Relaxed structures from a DFT study of B on C's site next to B on C's site in SiC (P63mc); 4H polytype, on the quasi-cubic site of C and the quasi-cubic site of C

They can include metastable forms, forms that only their symmetry keeps from distorting, and reference structures, such as a clean host or a free molecule. Many lattices were held, and may come from another functional. Learned potentials proposed many of the starting structures, and made any amorphous part.

A supercell with the defect (2 B, 78 C and 80 Si atoms, charge +1, net moment 1 μB), relaxed in HSE06:
160
Lattice="-6.1558 10.6622 0 7.6948 -2.6655 -10.0772 -12.3116 -5.3311 0" pbc="T T T"
B -10.576 2.741 -8.253
B -7.898 2.736 -8.251
C -6.155 -5.311 -8.19
C -3.076 -5.269 -8.196
C -7.695 -2.684 -8.192
C -4.625 -2.653 -8.191
C 1.567 -2.661 -8.192
C 4.681 -2.667 -8.196
C -1.527 -2.65 -8.19
C -9.236 -0.086 -8.188
C -6.182 -0.009 -8.192
C -3.088 0.008 -8.188
C 0 -0.004 -8.191
C 3.089 -0.012 -8.192
C 1.531 2.637 -8.192
C -4.672 2.676 -8.188
C -1.555 2.667 -8.189
C -3.073 5.33 -8.189
C 0.016 5.312 -8.194
C -6.144 5.359 -8.185
Si -6.159 -3.548 -7.552
Si 0.016 -3.532 -7.555
Si -4.619 -0.877 -7.551
Si -1.541 -0.875 -7.559
Si 1.546 -0.887 -7.563
Si 4.635 -0.888 -7.558
Si -3.102 1.781 -7.553
Si -0.014 1.765 -7.56
Si 3.078 1.759 -7.561
Si -1.545 4.437 -7.557
Si 1.525 4.393 -7.551
Si -3.055 7.104 -7.558
Si -4.607 -6.131 -7.51
Si -3.072 -3.501 -7.544
Si -7.691 -0.932 -7.544
Si -6.179 1.741 -7.508
Si -7.694 4.544 -7.503
Si -4.626 4.456 -7.549
Si 0.024 7.055 -7.519
Si -9.248 1.574 -7.394
C -7.685 -6.223 -5.668
C -9.234 -3.559 -5.67
C -6.157 -3.554 -5.66
C -3.082 -3.541 -5.659
C -10.774 -0.896 -5.661
C -7.698 -0.898 -5.652
C -4.627 -0.884 -5.663
C -1.548 -0.886 -5.672
C 1.539 -0.89 -5.674
C -3.088 1.781 -5.665
C -0.007 1.774 -5.671
C -4.62 4.447 -5.656
C -1.537 4.445 -5.666
C -6.156 7.113 -5.665
C -3.069 7.108 -5.67
C -9.235 1.732 -5.568
C -12.304 1.769 -5.649
C -6.163 1.775 -5.64
C -10.767 4.464 -5.625
C -7.7 4.469 -5.623
Si -0.004 -0.004 -5.056
Si 3.082 -0.006 -5.054
Si 1.536 2.659 -5.052
Si -4.611 7.997 -5.052
Si -6.157 -5.326 -5.024
Si -7.698 -2.675 -5.035
Si -4.624 -2.661 -5.031
Si -1.538 -2.66 -5.04
Si -12.307 -0.01 -5.028
Si -9.236 -0.041 -4.984
Si -6.164 -0.008 -5.021
Si -3.084 0.002 -5.042
Si -13.846 2.667 -5.04
Si -10.773 2.674 -5.014
Si -7.696 2.675 -5.012
Si -4.616 2.673 -5.029
Si -1.54 2.667 -5.046
Si -6.15 5.344 -5.019
Si -3.074 5.333 -5.038
Si -9.236 5.351 -5.005
C -9.229 -5.336 -3.174
C -10.773 -2.653 -3.176
C -7.697 -2.665 -3.152
C -3.082 -0.002 -3.159
C -0.004 -0.005 -3.177
C -13.844 2.663 -3.158
C -1.539 2.669 -3.162
C -3.075 5.331 -3.151
C -7.698 7.994 -3.158
C -4.614 7.988 -3.172
C -4.62 -2.664 -3.145
C -12.309 0 -3.145
C -9.234 -0.013 -3.116
C -6.158 0 -3.14
C -10.774 2.67 -3.134
C -7.695 2.67 -3.133
C -4.617 2.666 -3.145
C -12.313 5.333 -3.143
C -9.235 5.34 -3.127
C -6.152 5.334 -3.137
Si -10.773 -4.431 -2.585
Si -7.694 -4.44 -2.533
Si -12.31 -1.779 -2.527
Si -9.234 -1.788 -2.511
Si -6.158 -1.779 -2.514
Si -3.076 -1.777 -2.523
Si -13.849 0.889 -2.522
Si -10.773 0.889 -2.509
Si -7.693 0.888 -2.507
Si -4.613 0.888 -2.518
Si -1.541 0.891 -2.546
Si -15.39 3.545 -2.548
Si -12.315 3.558 -2.514
Si -9.234 3.56 -2.505
Si -6.151 3.557 -2.51
Si -3.074 3.554 -2.521
Si -10.778 6.223 -2.508
Si -7.691 6.223 -2.512
Si -4.611 6.22 -2.52
Si -6.151 8.875 -2.549
C -10.774 -4.406 -0.729
C -1.54 0.894 -0.66
C -15.396 3.538 -0.663
C -6.15 8.867 -0.665
C -12.31 -1.771 -0.63
C -9.232 -1.775 -0.619
C -6.156 -1.779 -0.62
C -13.851 0.891 -0.625
C -10.772 0.893 -0.616
C -7.688 0.889 -0.616
C -4.606 0.883 -0.622
C -6.151 3.55 -0.619
C -12.319 3.556 -0.618
C -9.235 3.555 -0.614
C -3.071 3.551 -0.626
C -13.851 6.227 -0.648
C -10.782 6.219 -0.613
C -7.694 6.217 -0.618
C -4.614 6.215 -0.623
C -9.229 8.881 -0.626
Si 0.024 0.004 -0.11
Si -15.42 5.336 -0.107
Si -10.773 -2.663 -0.02
Si -7.7 -2.668 -0.003
Si -12.313 0.004 -0.007
Si -9.231 0.003 -0.003
Si -6.147 -0.002 -0.004
Si -3.057 -0.004 -0.016
Si -13.863 2.669 -0.015
Si -10.778 2.67 -0.001
Si -7.694 2.665 -0.001
Si -4.609 2.66 -0.004
Si -1.53 2.662 -0.009
Si -12.334 5.333 -0.008
Si -9.24 5.332 -0.002
Si -6.156 5.325 -0.005
Si -3.076 5.326 -0.007
Si -10.773 7.996 -0.003
Si -7.687 7.996 -0.015
Si -4.618 7.994 -0.017
